Relaxed point defects in Cd2Zn2TeSe3 (C2)

Each is one defect in a periodic cell, named by the atoms that it adds and removes. Nearby atoms may have rearranged, and its site needn't be the most stable one. Unless it was free, the lattice is the bulk crystal's, which may come from another functional.

Au in place of one Cd atom (AuCd11Se18Te6Zn12, charge +1), relaxed in r2SCAN+rVV10:
48
Lattice="3.9178 -9.0015 5.3744 3.9178 9.0015 5.3744 -5.3582 0 10.7582" pbc="T T T"
Se 1.345 -4.449 3.86
Se 1.212 1.641 3.887
Au -0.588 -0.006 4.701
Te 3.887 -7.269 5.368
Te 3.898 -1.271 5.355
Cd 1.807 -2.984 6.026
Cd 1.862 2.996 6.081
Se -0.197 -1.382 6.847
Zn 4.553 -5.823 7.437
Zn 4.63 0.118 7.462
Zn 4.576 6.122 7.484
Se 2.551 -4.538 8.033
Se 2.601 1.386 8.035
Se 2.609 7.445 8.119
Zn 0.627 -5.907 8.644
Zn 0.56 0.135 8.618
Zn 0.608 6.145 8.668
Se -1.288 -4.483 9.306
Se 5.293 -1.42 9.25
Se -1.32 1.585 9.275
Cd 3.291 -2.991 10.047
Cd -3.324 0.003 10.046
Cd 3.284 2.95 10.049
Te 1.228 -1.246 10.745
Te 1.391 -7.291 10.772
Te 1.254 4.714 10.76
Cd -0.827 -2.98 11.458
Cd 5.776 -0.038 11.483
Cd -0.81 2.995 11.464
Se -2.831 -1.41 12.248
Se 3.83 -4.38 12.253
Se 3.778 1.559 12.268
Zn 1.978 -5.847 12.884
Zn 1.861 0.132 12.887
Zn 1.943 6.063 12.884
Se -0.099 -4.627 13.396
Se -0.183 1.396 13.462
Se -0.061 7.379 13.451
Zn -2.11 -5.898 14.006
Zn -2.229 0.139 14.047
Zn -2.108 6.13 14.009
Se 2.603 -1.426 14.637
Cd 0.607 -3.025 15.394
Cd 0.591 2.977 15.426
Te -1.443 4.738 16.121
Cd 3.196 -0.049 16.822
Se 1.118 -4.413 17.606
Se 1.19 1.551 17.582

Au in place of one Cd atom (AuCd11Se18Te6Zn12, charge -1), loosely relaxed in r2SCAN+rVV10:
48
Lattice="3.9178 -9.0015 5.3744 3.9178 9.0015 5.3744 -5.3582 0 10.7582" pbc="T T T"
Se 1.35 -4.417 3.887
Se 1.273 1.515 3.882
Au -0.737 -0.122 4.728
Te 3.902 -7.272 5.378
Te 3.904 -1.257 5.368
Te 3.887 4.711 5.374
Cd 1.819 2.936 6.016
Cd 1.826 -2.983 6.093
Se -0.142 -1.427 6.892
Zn 4.591 -5.907 7.518
Zn 4.564 0.122 7.489
Zn 4.539 6.135 7.485
Se 2.576 -4.6 8.056
Se 2.565 1.417 8.066
Se 2.568 7.411 8.073
Zn 0.559 0.115 8.632
Zn 0.585 6.136 8.615
Zn 0.581 -5.885 8.697
Se -1.331 -4.433 9.281
Se 5.27 -1.429 9.259
Se -1.331 1.574 9.266
Cd 3.289 -3.032 10.057
Cd -3.319 -0.013 10.063
Cd 3.279 2.994 10.063
Te 1.284 -7.303 10.746
Te 1.24 -1.266 10.763
Te 1.234 4.751 10.759
Cd -0.829 -3.002 11.468
Cd 5.778 -0.028 11.484
Cd -0.806 2.999 11.451
Se 3.782 -4.448 12.253
Se -2.82 -1.427 12.261
Se 3.791 1.584 12.261
Zn 1.87 -5.898 12.832
Zn 1.903 0.128 12.877
Zn 1.916 6.139 12.885
Se -0.112 1.406 13.444
Se -0.11 7.416 13.442
Se -0.113 -4.591 13.457
Zn -2.122 -5.87 14.032
Zn -2.163 0.175 14.032
Zn -2.107 6.13 14.023
Se 2.599 -1.427 14.645
Cd 0.606 -2.998 15.444
Cd 0.596 2.983 15.441
Cd 3.138 0.024 16.824
Se 1.109 -4.429 17.63
Se 1.106 1.567 17.636

Au in place of one Cd atom (AuCd11Se18Te6Zn12, atomic moments summing to 0.7 μB), relaxed in r2SCAN+rVV10:
48
Lattice="3.9178 -9.0015 5.3744 3.9178 9.0015 5.3744 -5.3582 0 10.7582" pbc="T T T"
Se 1.346 -4.438 3.85
Se 1.271 1.613 3.869
Au -0.528 -0.036 4.73
Te 3.894 -1.278 5.343
Te 3.891 -7.275 5.359
Te 3.904 4.736 5.367
Cd 1.799 -2.985 6.034
Cd 1.856 2.984 6.054
Se -0.187 -1.405 6.879
Zn 4.568 -5.847 7.448
Zn 4.595 0.114 7.451
Zn 4.538 6.146 7.482
Se 2.562 -4.56 8.027
Se 2.586 1.396 8.035
Se 2.58 7.453 8.104
Zn 0.624 -5.91 8.645
Zn 0.57 0.126 8.626
Zn 0.606 6.144 8.629
Se 5.28 -1.426 9.239
Se -1.288 -4.481 9.29
Se -1.318 1.571 9.264
Cd 3.292 -3.009 10.04
Cd -3.32 -0.005 10.044
Cd 3.283 2.968 10.04
Te 1.371 -7.327 10.742
Te 1.233 -1.266 10.745
Te 1.244 4.722 10.747
Cd -0.811 2.997 11.45
Cd -0.832 -2.993 11.452
Cd 5.773 -0.038 11.466
Se 3.809 -4.413 12.239
Se -2.831 -1.422 12.243
Se 3.782 1.564 12.248
Zn 1.947 -5.884 12.854
Zn 1.877 0.127 12.869
Zn 1.925 6.073 12.884
Se -0.098 -4.63 13.398
Se -0.147 1.4 13.442
Se -0.079 7.383 13.443
Zn -2.116 -5.891 14.001
Zn -2.189 0.145 14.023
Zn -2.109 6.129 14.009
Se 2.599 -1.435 14.623
Cd 0.605 -3.021 15.391
Cd 0.594 2.979 15.425
Cd 3.171 -0.041 16.812
Se 1.113 -4.415 17.601
Se 1.158 1.544 17.59
